Relaxed surfaces of Ag2ZnGeS4 (Pmn21)

Miller indices refer to the conventional cell with roughly a = 7.6 Å, b = 6.9 Å, c = 6.5 Å. A slab's termination, or an adsorbate's site, needn't be the most stable one. Unless it was free, the lattice is the bulk crystal's, which may come from another functional.

A (110) slab (12 Ag, 6 Ge, 24 S and 6 Zn atoms), relaxed in r2SCAN+rVV10:
48
Lattice="6.4788 0 0 0 10.2211 0 0 0 28.6213" pbc="T T F"
S 4.252 9.968 7.073
S 0.687 7.46 7.65
Zn 6.369 9.591 7.822
Ag 3.065 7.976 7.973
S 3.923 3.174 8.162
S 1.117 1.212 8.295
Ge 3.365 1.112 8.598
Ag 6.194 3.232 9.053
S 4.378 6.908 9.815
Ge 0.133 6.977 9.753
Ag 3.562 4.4 10.258
S 0.969 4.966 10.261
Ag 0.025 0.634 10.572
S 3.977 0.468 10.688
S 1.017 8.526 11.092
Zn 3.375 8.459 11.21
Ag 3.293 2.187 12.414
Zn 0.255 4.42 12.427
S 0.772 2.119 12.574
S 4.384 4.51 12.605
S 4.009 8.049 13.445
Ag 0.024 8.099 13.372
S 1.169 5.902 13.924
Ge 3.392 5.962 13.952
Ge 0.152 1.581 14.67
S 4.408 1.641 14.697
S 0.769 9.715 15.176
Ag 3.264 9.665 15.25
S 1.144 3.033 16.016
S 4.012 5.424 16.047
Zn 3.495 3.123 16.194
Ag 0.054 5.356 16.207
Zn 0.136 9.305 17.411
S 4.256 9.238 17.53
S 0.738 7.075 17.934
Ag 3.264 6.909 18.05
S 4.208 2.577 18.36
Ag 0.322 3.143 18.363
S 1.139 0.635 18.806
Ge 3.372 0.566 18.869
Ag 2.954 4.311 19.568
Ge 0.126 6.431 20.024
S 4.356 6.331 20.326
S 0.684 4.369 20.46
Ag 6.304 9.788 20.649
Zn 3.129 8.173 20.8
S 3.927 0.083 20.972
S 1.013 7.796 21.548

A (010) slab (8 Ag, 4 Ge, 16 S and 4 Zn atoms), relaxed in r2SCAN+rVV10:
32
Lattice="6.4788 0 0 0 7.3992 0 0 0 26.1371" pbc="T T F"
S 0.667 1.807 7.086
S 0.667 5.592 7.086
Ag 2.981 1.965 7.732
Ag 2.981 5.434 7.732
Ge 0.153 0 8.3
Zn 0.312 3.7 8.43
S 4.397 0 8.469
S 4.416 3.7 8.78
S 1.093 0 10.322
Zn 3.437 0 10.569
S 1.188 3.7 10.582
Ge 3.405 3.7 10.755
Ag 0.039 1.761 11.811
Ag 0.039 5.638 11.811
S 4.017 1.871 11.89
S 4.017 5.528 11.89
S 0.778 1.828 14.247
S 0.778 5.571 14.247
Ag 3.278 1.938 14.326
Ag 3.278 5.461 14.326
Ge 0.166 0 15.382
S 4.427 0 15.555
Zn 0.198 3.7 15.568
S 4.332 3.7 15.815
S 1.176 0 17.358
Zn 3.551 0 17.707
S 1.157 3.7 17.668
Ge 3.392 3.7 17.837
Ag 6.22 1.735 18.405
Ag 6.22 5.664 18.405
S 3.907 1.893 19.051
S 3.907 5.507 19.051

A (120) slab (16 Ag, 8 Ge, 32 S and 8 Zn atoms), relaxed in r2SCAN+rVV10:
64
Lattice="6.4788 0 0 0 16.3925 0 0 0 28.239" pbc="T T F"
S 0.644 15.417 7.3
S 4.274 1.659 7.561
Ag 2.976 15.962 7.709
Zn 6.371 0.997 8.156
S 0.659 12.147 8.845
Ge 0.104 14.273 9.143
S 1.121 2.6 9.18
S 4.341 14.392 9.165
Ge 3.372 2.452 9.444
Ag 2.988 12.299 9.456
S 3.917 4.549 9.65
S 0.736 8.767 10.357
Ag 6.201 4.318 10.453
Ag 3.08 8.998 10.931
Zn 0.288 11.006 10.866
S 0.995 15.338 10.9
S 4.39 11.132 11.137
Zn 3.355 15.313 11.05
S 3.976 1.19 11.239
Ag 0.027 1.348 11.163
Ag 3.602 5.075 12.037
S 1.03 5.586 12.086
Ge 0.246 7.687 12.242
S 4.508 7.569 12.394
S 1.173 12.006 12.763
Ge 3.396 12.047 12.903
S 3.999 14.2 13.04
Ag 0.021 14.265 12.974
Ag 3.315 2.246 13.447
S 0.793 2.159 13.518
Zn 0.332 4.452 14.007
S 1.224 8.661 13.984
Zn 3.571 8.6 14.232
S 4.463 4.391 14.255
S 4.033 10.893 14.721
Ag 0.076 10.806 14.792
S 0.76 15.246 15.199
Ge 0.156 1.006 15.336
Ag 3.26 15.18 15.265
S 4.412 1.047 15.476
S 1.268 5.484 15.845
Ge 3.485 5.366 15.997
S 4.269 7.466 16.153
Ag 0.362 7.977 16.202
S 0.737 11.862 17
S 1.151 1.921 17.102
Ag 3.267 11.704 17.076
Zn 0.116 14.132 17.189
Ag 6.319 4.055 17.308
S 4.234 14.107 17.339
Zn 3.528 2.046 17.373
Ag 2.962 8.735 17.786
S 3.976 4.286 17.882
S 0.678 8.504 18.589
Ag 6.227 0.754 18.783
Ge 0.132 10.601 18.795
S 4.361 10.453 19.059
S 1.101 15.053 19.074
Ge 3.344 15.172 19.096
S 3.898 0.905 19.394
Zn 3.131 12.056 20.083
Ag 6.215 13.483 20.53
S 1.035 11.394 20.678
S 3.884 14.028 20.939

A (230) slab (24 Ag, 12 Ge, 48 S and 12 Zn atoms), relaxed in r2SCAN+rVV10 with the first 56 atoms held:
96
Lattice="6.4788 0 0 0 26.2987 0 0 0 28.35" pbc="T T F"
Ag 0.004 0.868 11.23
Ag 3.243 5.259 11.243
S 0.745 5.374 11.23
Ge 0.11 7.523 11.227
Ge 3.35 11.871 11.171
S 3.985 14.021 11.168
Ag 0.004 14.136 11.155
Ag 3.243 18.527 11.168
S 4.368 7.56 11.285
S 0.745 18.466 11.266
Zn 0.151 20.745 11.34
S 4.29 20.825 11.467
S 1.05 8.596 12.915
Zn 3.391 8.677 13.042
S 3.985 10.955 13.116
S 1.129 21.861 13.097
Ag 0.004 24.162 13.139
Ag 3.243 2.255 13.152
Ag 0.004 10.894 13.214
Ag 3.243 15.286 13.227
S 0.745 15.401 13.214
Ge 0.11 17.55 13.211
Ge 3.35 21.898 13.155
S 3.985 24.048 13.152
S 0.745 2.194 13.25
Zn 0.151 4.473 13.324
S 4.368 17.587 13.269
S 4.29 4.553 13.451
S 1.05 18.623 14.899
Zn 3.391 18.703 15.026
S 1.129 5.589 15.081
Ge 3.35 5.626 15.139
S 3.985 7.776 15.136
Ag 0.004 7.89 15.123
Ag 3.243 12.282 15.136
S 3.985 20.982 15.1
Ge 0.11 1.278 15.195
S 0.745 12.221 15.234
Ag 0.004 20.921 15.198
Ag 3.243 25.312 15.211
S 0.745 25.427 15.198
S 4.368 1.315 15.253
Zn 0.151 14.499 15.308
S 4.29 14.58 15.435
S 1.05 2.351 16.883
Zn 3.391 2.431 17.01
S 3.985 4.71 17.084
S 1.129 15.616 17.065
Ge 3.35 15.653 17.123
S 3.985 17.802 17.12
Ag 0.004 17.917 17.107
Ag 3.243 22.309 17.12
Ag 0.004 4.649 17.182
Ag 3.243 9.04 17.195
S 0.745 9.155 17.182
Ge 0.11 11.305 17.179
S 0.583 24.62 7.273
S 4.21 1.014 7.352
Ag 2.893 25.258 7.625
Zn 6.295 0.351 7.966
S 1.033 1.945 8.993
S 3.767 4.094 9.082
Ge 3.299 1.978 9.159
S 0.651 8.375 9.237
S 0.573 21.526 9.162
Ge 0.053 23.677 9.231
S 4.249 10.971 9.336
S 4.299 23.881 9.261
Ag 2.998 8.853 9.625
Ag 6.09 3.835 9.686
Ag 2.906 21.85 9.671
Zn 6.365 10.41 9.91
S 0.988 24.852 10.89
S 1.107 11.95 11.013
S 3.932 0.938 11.08
Zn 3.346 24.967 11.071
S 4.347 11.226 17.337
S 0.693 22.238 17.27
Zn 0.107 24.508 17.279
S 4.228 24.622 17.46
Zn 3.126 12.766 18.44
Ag 6.146 1.326 18.679
Ag 6.238 14.323 18.725
Ag 2.851 19.341 18.664
S 1.01 12.205 19.015
S 3.891 14.801 19.113
S 1.059 25.594 19.089
Ge 3.292 25.798 19.119
S 3.813 1.65 19.188
Ge 0.06 21.198 19.191
S 0.527 19.082 19.268
S 4.273 21.231 19.357
Zn 3.055 22.825 20.384
Ag 6.133 24.217 20.725
S 0.971 22.162 20.998
S 3.823 24.855 21.077
